Relaxed crystal structures

Ge64F (P-43m), no spin, relaxed in r2SCAN:
{"group": "P-43m", "cell": {"a": 11.366}, "sites": [["F", "1a", 0, 0, 0], ["Ge", "6f", 0.2523, 0, 0], ["Ge", "6g", 0.2498, 0.5, 0.5], ["Ge", "12h", 0.2509, 0.5, 0], ["Ge", "4e", 0.249, 0.249, 0.249], ["Ge", "4e", 0.7504, 0.7504, 0.7504], ["Ge", "4e", 0.1234, 0.1234, 0.1234], ["Ge", "4e", 0.6252, 0.6252, 0.6252], ["Ge", "12i", 0.3748, 0.3748, 0.1258], ["Ge", "12i", 0.1249, 0.1249, 0.6238]]}

PdGe64 (R-3m), relaxed in revTPSS:
{"group": "R-3m", "cell": {"a": 16.15, "c": 19.743}, "sites": [["Pd", "3a", 0, 0, 0], ["Ge", "6c", 0, 0, 0.1825], ["Ge", "6c", 0, 0, 0.3084], ["Ge", "18h", 0.0826, 0.9174, 0.3528], ["Ge", "18h", 0.0827, 0.9173, 0.4779], ["Ge", "18h", 0.0845, 0.9155, 0.855], ["Ge", "18h", 0.0881, 0.9119, 0.9794], ["Ge", "18h", 0.1642, 0.8358, 0.6417], ["Ge", "18h", 0.1665, 0.8335, 0.5172], ["Ge", "36i", 0.0002, 0.2499, 0.3133], ["Ge", "36i", 0.0009, 0.2507, 0.8114]]}

Ge64N (Cm), no spin, relaxed in r2SCAN:
{"group": "Cm", "cell": {"a": 15.923, "b": 16.088, "c": 11.513, "beta": 90.04}, "sites": [["Ge", "2a", 0, 0, 0], ["Ge", "2a", 0.0004, 0, 0.4991], ["Ge", "2a", 0.1255, 0, 0.6251], ["Ge", "2a", 0.1325, 0, 0.1191], ["Ge", "2a", 0.2497, 0, 0.4982], ["Ge", "2a", 0.2708, 0, 0.9998], ["Ge", "2a", 0.3748, 0, 0.6229], ["Ge", "2a", 0.3893, 0, 0.1539], ["Ge", "2a", 0.4726, 0, 0.9393], ["Ge", "2a", 0.4999, 0, 0.4983], ["Ge", "2a", 0.6109, 0, 0.1433], ["Ge", "2a", 0.6258, 0, 0.6215], ["Ge", "2a", 0.7363, 0, 0.0017], ["Ge", "2a", 0.7511, 0, 0.4973], ["Ge", "2a", 0.8694, 0, 0.1222], ["Ge", "2a", 0.8752, 0, 0.6247], ["Ge", "4b", 0.0001, 0.1245, 0.8748], ["Ge", "4b", 0.0003, 0.2503, 0.9981], ["Ge", "4b", 0.0006, 0.1234, 0.3723], ["Ge", "4b", 0.0008, 0.2456, 0.5014], ["Ge", "4b", 0.0008, 0.3711, 0.3809], ["Ge", "4b", 0.1245, 0.3715, 0.2542], ["Ge", "4b", 0.1254, 0.1235, 0.2462], ["Ge", "4b", 0.1253, 0.2498, 0.1243], ["Ge", "4b", 0.127, 0.1233, 0.7522], ["Ge", "4b", 0.1269, 0.2466, 0.6242], ["Ge", "4b", 0.128, 0.3731, 0.7418], ["Ge", "4b", 0.2483, 0.1258, 0.3754], ["Ge", "4b", 0.248, 0.3758, 0.8757], ["Ge", "4b", 0.2491, 0.2508, 0.4965], ["Ge", "4b", 0.2501, 0.2499, 0.9984], ["Ge", "4b", 0.2507, 0.3748, 0.3738], ["Ge", "4b", 0.2546, 0.1247, 0.8747], ["Ge", "4b", 0.3731, 0.1299, 0.7386], ["Ge", "4b", 0.373, 0.2547, 0.62], ["Ge", "4b", 0.3739, 0.3763, 0.7505], ["Ge", "4b", 0.3752, 0.1309, 0.2579], ["Ge", "4b", 0.3752, 0.2504, 0.1237], ["Ge", "4b", 0.375, 0.3757, 0.2475], ["Ge", "4b", 0.4999, 0.1342, 0.8566], ["N", "2a", 0.4992, 0, 0.0943]]}
